Relaxed structures from a DFT study of these cases:
- an O vacancy with added H near the interface of amorphous HfO2 on amorphous In3GaZn2O8
- an O vacancy near the interface of amorphous HfO2 on amorphous In3GaZn2O8

They can include metastable forms and reference structures, such as a clean host or a free molecule. Learned potentials proposed many of the starting structures, and made any amorphous part.

A periodic cell (Ga10HHf40In30O159Zn20, charge +1), relaxed in r2SCAN:
260
Lattice="11 0 0 0 11 0 0 0 26.6804" pbc="T T T"
O 4.319 5.794 0.319
In 1.761 9.247 0.277
H 4.736 0.365 0.645
Zn 5.948 1.544 0.648
Ga 0.797 4.119 0.741
O 3.575 8.359 0.712
O 10.42 5.417 0.888
In 9.613 1.831 0.988
O 0.373 7.81 1.138
O 6.876 9.949 1.304
O 6.973 5.236 1.426
Zn 6.823 7.272 1.387
O 8.766 7.435 1.611
In 9.803 9.328 1.813
O 0.545 2.618 1.88
O 0.796 10.258 1.909
In 1.965 1.038 1.964
Zn 5.571 3.907 2.012
O 1.883 5.105 1.969
In 4.905 9.555 2.047
In 3.658 6.53 2.116
O 9.22 0.258 2.419
In 8.828 5.265 2.364
O 6.387 2.15 2.509
O 3.533 2.289 2.481
Ga 0.731 6.505 2.451
Zn 7.277 0.289 2.696
O 9.127 3.179 2.76
O 5.396 7.607 2.75
O 3.199 10.488 2.897
O 4.616 5 3.347
O 2.133 7.421 3.252
Zn 2.985 3.865 3.372
O 10.479 5.943 3.65
In 1.634 9.341 3.745
O 5.734 10.659 3.74
Zn 4.343 1.047 3.761
Zn 7.659 2.557 3.933
O 10.342 9.082 3.915
In 10.968 3.382 3.996
O 0.669 1.295 4.256
O 7.901 5.617 4.263
In 9.958 0.115 4.532
In 5.786 6.489 4.606
In 9.244 7.386 4.694
O 1.799 3.984 4.84
O 7.279 8.073 4.845
O 8.007 0.688 4.867
O 3.492 1.301 5.457
In 6.624 9.863 5.46
O 7.035 3.102 5.676
O 9.773 3.67 5.653
O 3.841 6.883 5.657
O 1.891 9.275 5.79
Ga 8.077 4.659 5.887
In 1.544 1.221 6.23
In 2.599 5.274 6.277
O 6.3 5.5 6.368
O 10.689 0.047 6.519
O 4.764 9.665 6.472
O 9.895 7.961 6.569
Ga 3.38 8.419 6.564
Ga 4.24 0.404 6.887
In 7.64 1.441 6.912
Zn 5.486 3.578 6.898
Zn 0.341 9.176 6.985
O 7.553 10.372 7.233
O 5.577 1.545 7.393
O 3.808 4.212 7.528
O 8.807 5.334 7.467
O 0.989 5.555 7.495
In 10.565 3.991 7.682
O 2.722 0.332 7.9
O 0.846 2.283 7.926
Ga 9.136 7.076 7.955
O 9.067 2.321 8.08
Zn 6.359 6.07 8.175
O 2.85 8.07 8.3
In 10.308 0.573 8.563
O 7.519 7.582 8.743
O 6.331 4.073 8.8
O 0.504 9.759 8.866
Zn 1.451 6.726 9.003
In 7.032 9.707 9.123
O 10.401 7.029 9.299
Zn 5.416 1.309 9.408
Zn 2.134 1.948 9.353
In 2.644 9.816 9.508
In 4.317 4.457 9.584
O 4.965 10.379 9.605
O 7.281 1.176 9.72
In 8.009 3.344 9.757
O 10.036 4.242 9.803
O 5.275 6.425 9.822
O 9.065 10.027 9.751
O 3.993 2.436 9.89
O 2.649 5.648 10.244
Ga 10.516 8.797 10.269
O 10.439 1.207 10.513
O 2.316 0.46 10.739
O 1.332 8.007 10.722
Ga 9.793 5.908 10.789
In 7.007 7.07 11.004
In 3.755 7.217 11.072
O 1.659 2.968 11.196
O 7.995 5.259 11.165
O 6.643 9.099 11.186
In 8.545 0.565 11.265
O 9.159 7.659 11.346
In 10.61 3.037 11.584
O 3.535 9.162 11.614
Ga 5.143 10.133 11.573
Zn 0.768 0.385 11.844
O 8.498 2.692 11.771
In 3.562 1.919 11.933
O 4.063 4.078 12.083
In 2.034 4.797 12.117
O 10.81 9.694 12.088
O 5.434 0.891 12.245
O 10.869 5.242 12.185
O 5.379 6.775 12.533
In 1.351 8.353 12.798
Zn 8.059 4.218 12.899
O 10.817 1.509 13.15
In 9.132 8.796 13.111
O 8.079 10.703 13.057
Ga 4.992 5.109 13.25
O 2.569 6.591 13.224
O 2.607 0.993 13.574
O 5.206 9.854 13.689
O 6.404 4.101 13.793
O 10.713 7.513 13.892
O 1.233 3.935 13.967
Zn 5.865 8.045 13.985
O 7.718 7.701 14.074
Hf 6.362 0.42 14.214
Zn 3.38 10.367 14.337
O 9.198 4.612 14.414
Hf 10.983 5.599 14.383
Zn 9.771 0.722 14.664
Hf 1.179 2.037 14.682
O 2.235 8.773 14.703
O 4.321 5.293 14.992
O 5.199 1.932 15.09
Hf 3.145 6.978 15.341
O 8.079 0.437 15.404
O 0.474 10.95 15.385
Zn 8.292 6.708 15.559
O 10.425 2.431 15.659
O 4.897 7.975 15.68
Hf 5.817 3.896 15.757
O 1.496 5.915 15.855
O 2.461 2.373 16.225
O 5.856 10.768 16.189
O 10.004 5.958 16.269
O 3.116 10.72 16.299
O 7.48 2.806 16.378
Hf 9.249 3.866 16.421
O 6.953 5.448 16.377
Hf 1.36 9.739 16.648
Hf 4.338 1.21 16.837
O 7.64 7.945 17.048
Hf 5.816 8.941 17.202
Hf 7.789 0.919 17.317
O 4.649 3.418 17.343
O 2.526 7.825 17.32
O 10.809 8.292 17.377
O 0.143 4.111 17.593
Hf 0.646 6.42 17.662
O 9.488 10.677 17.66
Hf 2.023 3.317 17.904
O 9.247 2.072 18.241
O 8.623 4.638 18.221
O 5.94 1.285 18.314
Hf 7.073 6.017 18.337
Hf 9.043 8.803 18.327
O 5.303 7.385 18.427
O 4.495 9.898 18.547
O 7.232 10.032 18.528
O 1.297 10.654 18.48
O 3.362 1.884 18.676
O 2.196 5.179 18.732
O 0.896 2.128 19.116
Hf 10.49 0.554 19.218
Hf 3.573 8.135 19.302
Hf 5.223 3.006 19.418
Hf 10.055 3.663 19.415
O 5.979 4.817 19.354
O 10.682 5.855 19.509
O 8.356 7.174 19.473
O 1.461 7.705 19.734
O 9.99 9.469 20.024
Hf 5.927 10.729 20.039
Hf 2.508 0.652 20.07
O 6.808 2.433 20.498
Hf 1.526 5.767 20.637
O 4.516 1.046 20.731
O 9.825 1.922 20.69
O 8.729 4.481 20.739
O 3.615 6.62 20.675
O 2.74 9.68 20.722
O 0.647 0.168 21.003
O 0.486 3.976 21.04
O 5.156 9.087 20.955
O 4.259 3.703 21.127
Hf 9.306 6.336 21.117
Hf 0.715 9.061 21.18
O 7.386 10.728 21.377
O 2.294 1.908 21.708
O 0.102 6.973 21.891
Hf 7.487 3.475 21.962
O 8.027 7.609 22.046
Hf 0.306 2.128 22.06
Hf 4.387 5.494 22.205
O 6.404 5.187 22.355
O 2.257 5.615 22.539
Hf 4.126 2.178 22.616
Hf 3.931 9.117 22.554
Hf 8.251 9.517 22.582
O 1.978 8.546 22.815
O 10.252 9.408 22.814
O 4.178 0.04 23.119
O 8.846 5.389 23.076
O 8.938 2.575 23.215
O 6.191 2.298 23.25
O 4.835 7.357 23.264
O 4.064 4.049 23.638
O 0.605 0.675 23.743
O 0.445 3.252 23.794
Hf 7.217 6.594 23.75
Hf 1.355 6.863 23.811
O 7.247 8.677 24.159
O 8.582 10.878 24.278
O 3.198 1.881 24.545
Hf 9.747 4.208 24.485
Hf 7.572 1.709 24.599
Hf 10.524 10.255 24.698
O 3.755 9.195 24.833
O 10.916 5.92 24.898
O 5.73 5.751 24.966
O 2.811 6.293 25.037
Hf 4.038 0.143 25.175
O 6.058 0.225 25.177
Hf 1.139 1.937 25.277
O 8.001 3.555 25.326
O 0.579 8.514 25.263
O 8.361 6.335 25.478
Hf 3.886 4.316 25.621
Hf 4.494 7.381 25.569
Hf 7.322 9.786 25.983
O 10.793 0.606 26.203
O 10.56 3.161 26.178
O 2.146 3.552 26.272
Zn 6.863 4.785 26.253
Hf 10.007 7.088 26.349
O 9.291 9.185 26.289
O 2.366 0.293 26.448
O 6.174 8.145 26.418
O 7.855 1.168 26.628
O 5.309 3.267 26.619

A periodic cell (Ga10HHf40In30O159Zn20, charge +2, net moment 1 μB), relaxed in r2SCAN:
260
Lattice="11 0 0 0 11 0 0 0 26.6804" pbc="T T T"
In 1.721 9.158 0.218
O 4.371 5.787 0.282
O 4.179 0.269 0.497
Ga 0.836 4.031 0.709
O 3.555 8.338 0.696
O 10.399 5.27 0.759
H 3.297 0.304 0.886
In 9.48 1.985 1.122
O 0.407 7.725 1.149
Zn 4.87 2.091 1.153
O 6.805 9.954 1.232
Zn 6.848 7.342 1.341
O 7.008 5.296 1.383
O 8.802 7.455 1.556
In 9.824 9.343 1.826
O 0.799 10.254 1.832
O 1.935 5.059 1.909
O 0.445 2.705 1.994
In 4.857 9.546 2.046
In 3.711 6.502 2.069
In 8.869 5.34 2.312
Zn 7.208 0.392 2.437
Ga 0.811 6.451 2.45
O 9.195 0.282 2.484
O 3.425 2.192 2.513
O 6.335 2.245 2.5
Zn 5.995 4.148 2.517
In 1.625 1.049 2.562
O 5.413 7.608 2.727
O 8.998 3.247 2.806
O 3.115 10.439 3.045
O 2.202 7.32 3.29
Zn 3.011 3.888 3.366
O 4.612 5.042 3.454
O 10.518 5.894 3.616
O 5.755 10.724 3.647
Zn 4.276 0.931 3.89
O 10.379 9.061 3.925
In 1.635 9.181 3.875
Zn 7.653 2.457 4.031
In 10.903 3.579 4.058
O 7.894 5.666 4.231
O 0.543 1.393 4.356
In 9.886 0.069 4.618
In 5.751 6.634 4.679
In 9.219 7.396 4.709
O 1.812 4.026 4.825
O 7.268 8.156 4.835
O 7.972 0.725 4.97
In 6.618 9.96 5.439
O 3.412 1.367 5.496
O 6.996 3.131 5.711
O 9.724 3.747 5.703
O 3.852 6.932 5.752
Ga 8.026 4.704 5.889
O 1.872 9.151 5.924
In 1.484 1.303 6.319
In 2.587 5.304 6.293
O 6.287 5.542 6.355
O 4.729 9.734 6.427
O 10.687 0.063 6.571
O 9.845 8.009 6.573
Ga 3.414 8.438 6.708
Ga 4.193 0.447 6.921
Zn 5.443 3.609 6.895
In 7.581 1.482 7.029
Zn 0.302 9.183 7.055
O 7.504 10.4 7.259
O 5.514 1.587 7.42
O 3.777 4.231 7.543
O 8.743 5.392 7.487
O 0.952 5.625 7.474
In 10.515 4.064 7.729
O 2.664 0.366 7.902
O 0.81 2.369 7.977
Ga 9.084 7.137 7.968
O 9.06 2.367 8.111
Zn 6.41 6.056 8.179
O 2.968 8.098 8.492
In 10.268 0.598 8.609
O 6.323 4.063 8.787
O 7.483 7.63 8.76
O 0.494 9.778 8.92
Zn 1.366 6.725 9.036
In 6.999 9.733 9.144
O 10.351 7.068 9.3
Zn 2.054 2.073 9.437
Zn 5.386 1.341 9.454
In 2.602 9.949 9.53
In 4.322 4.46 9.6
O 4.904 10.418 9.609
O 7.26 1.199 9.701
In 7.995 3.39 9.788
O 10.013 4.292 9.832
O 5.308 6.399 9.782
O 9.043 10.062 9.766
O 3.954 2.46 9.911
O 2.643 5.666 10.207
Ga 10.484 8.818 10.312
O 10.416 1.26 10.542
In 3.731 7.373 10.706
O 2.268 0.546 10.778
Ga 9.761 5.957 10.811
O 1.263 7.942 10.762
In 6.963 7.098 11.056
O 1.621 3.038 11.209
O 7.963 5.296 11.172
O 6.559 9.114 11.168
In 8.519 0.61 11.273
O 9.12 7.702 11.359
In 10.584 3.089 11.647
O 3.456 9.185 11.598
Ga 5.078 10.161 11.59
O 8.465 2.727 11.789
Zn 0.727 0.411 11.882
In 3.538 1.973 11.971
O 4.028 4.113 12.077
In 2.019 4.877 12.093
O 10.796 9.714 12.099
O 5.407 0.925 12.227
O 10.844 5.293 12.192
O 5.219 6.841 12.466
In 1.337 8.365 12.814
Zn 8.066 4.277 12.914
O 8.019 10.701 13.025
In 9.102 8.824 13.138
O 10.774 1.531 13.171
Ga 4.962 5.174 13.213
O 2.265 6.518 13.432
O 2.58 1.017 13.584
O 6.383 4.17 13.743
O 5.157 9.884 13.66
O 1.196 3.929 13.943
Zn 5.792 8.057 13.933
O 10.659 7.588 13.95
O 7.646 7.672 13.999
Hf 6.344 0.431 14.191
O 9.231 4.667 14.399
Hf 0.049 5.668 14.387
Zn 3.35 10.392 14.351
Zn 9.761 0.738 14.692
Hf 1.161 2.069 14.685
O 2.224 8.795 14.723
O 5.191 1.958 15.048
O 4.318 5.321 14.973
O 8.068 0.395 15.387
Hf 3.108 6.966 15.366
O 0.458 10.964 15.382
Zn 8.294 6.719 15.496
O 4.87 7.995 15.647
O 10.403 2.438 15.677
Hf 5.822 3.915 15.704
O 1.51 5.851 15.937
O 2.457 2.423 16.216
O 5.827 10.785 16.155
O 7.49 2.803 16.32
O 6.98 5.445 16.342
O 10.011 5.991 16.27
O 3.086 10.766 16.305
Hf 9.241 3.904 16.382
Hf 1.343 9.751 16.628
Hf 4.332 1.246 16.805
O 7.643 7.951 17.012
Hf 5.813 8.947 17.146
Hf 7.788 0.924 17.288
O 4.696 3.423 17.311
O 2.513 7.837 17.313
O 10.8 8.311 17.38
O 0.106 4.103 17.605
Hf 0.621 6.442 17.673
O 9.486 10.67 17.652
Hf 1.982 3.328 17.901
O 8.593 4.626 18.204
O 5.946 1.288 18.289
O 9.222 2.052 18.252
Hf 7.059 6.022 18.304
Hf 9.027 8.798 18.312
O 5.294 7.376 18.364
O 4.496 9.895 18.502
O 7.227 10.035 18.492
O 1.278 10.65 18.48
O 3.351 1.912 18.653
O 2.197 5.174 18.735
O 0.881 2.116 19.14
Hf 10.468 0.54 19.215
Hf 3.585 8.133 19.245
Hf 5.238 3.015 19.369
Hf 10.008 3.655 19.389
O 5.965 4.841 19.351
O 10.658 5.864 19.492
O 8.335 7.167 19.458
O 1.454 7.69 19.705
Hf 2.495 0.652 20.031
O 9.96 9.456 20.045
Hf 5.928 10.714 19.992
O 6.782 2.433 20.515
Hf 1.523 5.758 20.613
O 4.513 1.045 20.671
O 9.777 1.915 20.692
O 8.71 4.472 20.736
O 3.631 6.663 20.678
O 2.747 9.674 20.681
O 5.163 9.032 20.854
O 0.644 0.158 20.99
O 0.47 3.991 20.99
O 4.25 3.684 21.078
Hf 9.305 6.317 21.087
Hf 0.739 9.043 21.134
O 7.363 10.682 21.36
O 2.306 1.861 21.733
O 0.11 6.937 21.88
Hf 0.291 2.156 21.984
Hf 7.492 3.453 21.984
Hf 4.408 5.468 22.14
O 8.077 7.596 22.056
O 6.416 5.168 22.344
Hf 4.193 2.15 22.521
O 2.291 5.576 22.492
Hf 3.967 9.029 22.454
Hf 8.307 9.525 22.554
O 2 8.514 22.777
O 10.347 9.347 22.824
O 4.342 10.949 22.991
O 8.841 5.324 23.102
O 4.901 7.337 23.243
O 6.219 2.28 23.294
O 8.919 2.602 23.285
O 4.049 3.995 23.568
O 0.264 0.836 23.66
O 0.484 3.344 23.719
Hf 7.235 6.601 23.744
Hf 1.357 6.808 23.76
O 7.302 8.703 24.129
O 8.678 10.854 24.226
O 3.221 1.736 24.491
Hf 9.745 4.187 24.509
Hf 10.648 10.171 24.611
Hf 7.638 1.694 24.681
O 3.744 9.161 24.804
O 5.756 5.705 24.942
O 10.976 5.813 24.892
Hf 4.214 0.053 24.992
Hf 1.247 1.984 25.048
O 2.858 6.28 24.978
O 6.151 0.206 25.192
O 0.564 8.32 25.198
O 8.412 6.382 25.432
Hf 3.888 4.365 25.523
Hf 4.54 7.375 25.545
O 8.116 3.49 25.553
O 1.277 10.995 25.818
Hf 7.448 9.801 25.965
O 10.667 2.784 26.156
O 2.187 3.512 26.223
O 5.273 3.167 26.343
Zn 6.752 4.645 26.272
Hf 10.072 7.049 26.295
O 6.224 8.138 26.345
O 9.456 9.248 26.278
O 8.244 0.907 26.531

A periodic cell (Ga10HHf40In30O159Zn20, charge +3), relaxed in r2SCAN:
260
Lattice="11 0 0 0 11 0 0 0 26.6804" pbc="T T T"
In 1.71 9.171 0.21
O 4.373 5.812 0.292
O 4.217 0.265 0.521
Ga 0.848 4.036 0.706
O 3.538 8.36 0.714
O 10.436 5.307 0.81
H 3.373 0.235 0.99
In 9.472 2.018 1.118
Zn 4.87 2.096 1.162
O 0.389 7.769 1.161
Zn 6.847 7.336 1.327
O 6.877 9.943 1.264
O 7.024 5.302 1.376
O 8.796 7.462 1.57
In 9.776 9.367 1.816
O 1.943 5.065 1.903
O 0.779 10.271 1.861
O 0.45 2.718 2.006
In 4.896 9.541 2.022
In 3.693 6.521 2.075
In 8.866 5.354 2.33
Zn 7.204 0.429 2.435
Ga 0.781 6.439 2.417
O 9.198 0.317 2.485
In 1.629 1.072 2.548
O 3.426 2.196 2.523
O 6.352 2.27 2.495
Zn 5.982 4.164 2.483
O 5.41 7.608 2.722
O 9.004 3.261 2.808
O 3.112 10.456 2.984
O 2.162 7.326 3.269
Zn 3.019 3.902 3.359
O 4.617 5.049 3.44
O 10.509 5.914 3.626
O 5.739 10.739 3.621
In 1.585 9.202 3.761
Zn 4.242 0.902 3.914
O 10.327 9.085 3.906
Zn 7.647 2.499 4.046
In 10.912 3.576 4.065
O 7.888 5.675 4.244
O 0.552 1.359 4.347
In 9.855 0.09 4.605
In 5.75 6.648 4.674
In 9.21 7.403 4.708
O 1.808 4.065 4.792
O 7.271 8.184 4.789
O 7.942 0.744 4.954
In 6.6 9.973 5.416
O 3.391 1.358 5.513
O 6.98 3.153 5.727
O 9.705 3.714 5.681
O 3.812 6.965 5.659
O 1.825 9.298 5.797
Ga 8.018 4.715 5.909
In 1.47 1.173 6.326
In 2.578 5.336 6.277
O 6.29 5.595 6.369
O 4.706 9.748 6.365
O 10.625 0.037 6.548
O 9.855 7.976 6.569
Ga 3.342 8.49 6.581
Ga 4.187 0.441 6.945
Zn 5.437 3.626 6.918
In 7.561 1.482 7.041
Zn 0.308 9.165 7.037
O 7.475 10.398 7.238
O 5.497 1.601 7.414
O 3.784 4.295 7.534
O 8.774 5.36 7.487
O 0.947 5.594 7.47
In 10.535 4.027 7.716
O 2.664 0.301 7.924
O 0.806 2.305 7.956
Ga 9.1 7.098 7.973
O 9.058 2.368 8.093
Zn 6.308 6.102 8.202
O 2.805 8.108 8.292
In 10.245 0.59 8.597
O 6.296 4.112 8.794
O 7.486 7.603 8.75
O 0.453 9.788 8.885
Zn 1.421 6.747 9.008
In 6.983 9.701 9.122
O 10.378 7.061 9.301
Zn 2.065 1.982 9.409
Zn 5.374 1.334 9.457
In 4.28 4.485 9.607
In 2.587 9.812 9.563
O 4.935 10.401 9.588
O 7.254 1.241 9.665
O 9.011 10.059 9.748
In 7.981 3.413 9.768
O 10.019 4.279 9.819
O 5.237 6.452 9.842
O 3.941 2.464 9.885
O 2.606 5.678 10.244
Ga 10.471 8.827 10.287
O 10.398 1.23 10.535
O 1.307 8.051 10.722
O 2.281 0.482 10.759
Ga 9.772 5.944 10.801
In 6.977 7.093 11.023
In 3.723 7.225 11.116
In 8.48 0.607 11.248
O 1.62 2.989 11.206
O 7.973 5.288 11.164
O 6.606 9.117 11.183
O 9.132 7.691 11.349
In 10.572 3.061 11.605
O 3.508 9.185 11.614
Ga 5.112 10.153 11.571
O 8.457 2.721 11.765
Zn 0.731 0.409 11.862
In 3.538 1.944 11.943
O 4.035 4.107 12.065
In 2.002 4.819 12.116
O 10.777 9.719 12.095
O 5.418 0.917 12.211
O 10.841 5.271 12.193
O 5.363 6.789 12.543
In 1.316 8.377 12.805
Zn 8.033 4.247 12.898
O 8.034 10.727 13.029
In 9.105 8.831 13.12
O 10.793 1.54 13.16
Ga 4.969 5.121 13.247
O 2.565 6.621 13.201
O 2.589 1.019 13.578
O 5.182 9.884 13.676
O 6.374 4.098 13.771
O 10.687 7.536 13.899
O 1.212 3.96 13.964
Zn 5.85 8.076 13.97
O 7.698 7.722 14.069
Hf 6.353 0.436 14.199
Zn 3.358 10.387 14.329
O 9.168 4.637 14.411
Hf 10.957 5.619 14.383
Zn 9.761 0.746 14.665
Hf 1.167 2.064 14.683
O 2.214 8.79 14.701
O 4.306 5.3 14.991
O 5.177 1.938 15.073
Hf 3.135 6.989 15.328
O 8.079 0.402 15.391
O 0.465 10.974 15.381
Zn 8.277 6.71 15.539
O 10.406 2.451 15.656
Hf 5.807 3.895 15.736
O 4.884 7.992 15.659
O 1.48 5.933 15.835
O 2.453 2.396 16.226
O 5.854 10.78 16.177
O 9.988 5.962 16.275
O 3.099 10.735 16.293
O 7.471 2.788 16.352
Hf 9.222 3.875 16.406
O 6.96 5.433 16.365
Hf 1.345 9.749 16.625
Hf 4.333 1.213 16.823
O 7.642 7.938 17.042
Hf 5.823 8.945 17.167
Hf 7.79 0.906 17.295
O 4.668 3.412 17.336
O 2.524 7.827 17.3
O 10.804 8.295 17.373
O 0.131 4.106 17.595
Hf 0.637 6.426 17.64
O 9.49 10.66 17.66
Hf 2.006 3.315 17.907
O 9.245 2.057 18.23
O 8.596 4.621 18.224
O 5.95 1.279 18.307
Hf 7.052 6.016 18.325
Hf 9.039 8.787 18.323
O 5.294 7.372 18.379
O 4.497 9.897 18.51
O 7.235 10.026 18.511
O 1.285 10.645 18.48
O 3.356 1.888 18.665
O 2.203 5.184 18.712
O 0.892 2.115 19.146
Hf 10.478 0.541 19.211
Hf 3.582 8.13 19.241
Hf 5.238 3.001 19.382
Hf 10.027 3.658 19.388
O 5.966 4.828 19.372
O 10.669 5.867 19.487
O 8.335 7.16 19.472
O 1.462 7.695 19.706
Hf 2.5 0.644 20.045
Hf 5.938 10.715 20.006
O 9.967 9.447 20.053
O 6.786 2.424 20.527
Hf 1.531 5.762 20.602
O 4.519 1.044 20.689
O 9.786 1.916 20.684
O 3.634 6.658 20.676
O 2.752 9.67 20.691
O 8.735 4.466 20.756
O 5.171 9.034 20.867
O 0.645 0.157 20.994
O 0.488 3.989 20.99
O 4.248 3.68 21.09
Hf 9.313 6.319 21.084
Hf 0.742 9.04 21.138
O 7.373 10.69 21.372
O 2.311 1.852 21.751
O 0.116 6.937 21.881
Hf 0.297 2.156 21.981
Hf 7.493 3.457 21.983
Hf 4.407 5.466 22.14
O 8.08 7.596 22.064
O 6.417 5.173 22.352
Hf 4.197 2.15 22.533
O 2.293 5.58 22.493
Hf 3.968 9.034 22.456
Hf 8.308 9.522 22.559
O 2 8.514 22.787
O 10.346 9.349 22.831
O 4.361 10.946 23.011
O 8.845 5.335 23.118
O 6.225 2.287 23.31
O 8.924 2.604 23.285
O 4.891 7.345 23.259
O 4.052 3.998 23.582
O 0.275 0.837 23.67
O 0.49 3.344 23.725
Hf 7.239 6.605 23.745
Hf 1.355 6.808 23.757
O 7.303 8.704 24.144
O 8.678 10.855 24.237
O 3.223 1.73 24.507
Hf 9.754 4.188 24.5
Hf 10.645 10.18 24.611
Hf 7.645 1.7 24.683
O 3.715 9.173 24.831
O 10.976 5.815 24.912
Hf 4.222 0.055 25.006
O 5.759 5.721 24.954
O 2.851 6.283 24.991
Hf 1.256 1.988 25.055
O 6.16 0.218 25.217
O 0.559 8.327 25.203
Hf 3.893 4.38 25.533
O 8.406 6.404 25.453
Hf 4.53 7.385 25.543
O 8.136 3.491 25.566
O 1.256 0.013 25.858
Hf 7.452 9.808 25.967
O 10.682 2.814 26.176
O 2.204 3.506 26.236
Zn 6.768 4.654 26.261
Hf 10.073 7.059 26.301
O 9.459 9.261 26.293
O 5.278 3.191 26.371
O 6.192 8.179 26.369
O 8.259 0.919 26.54
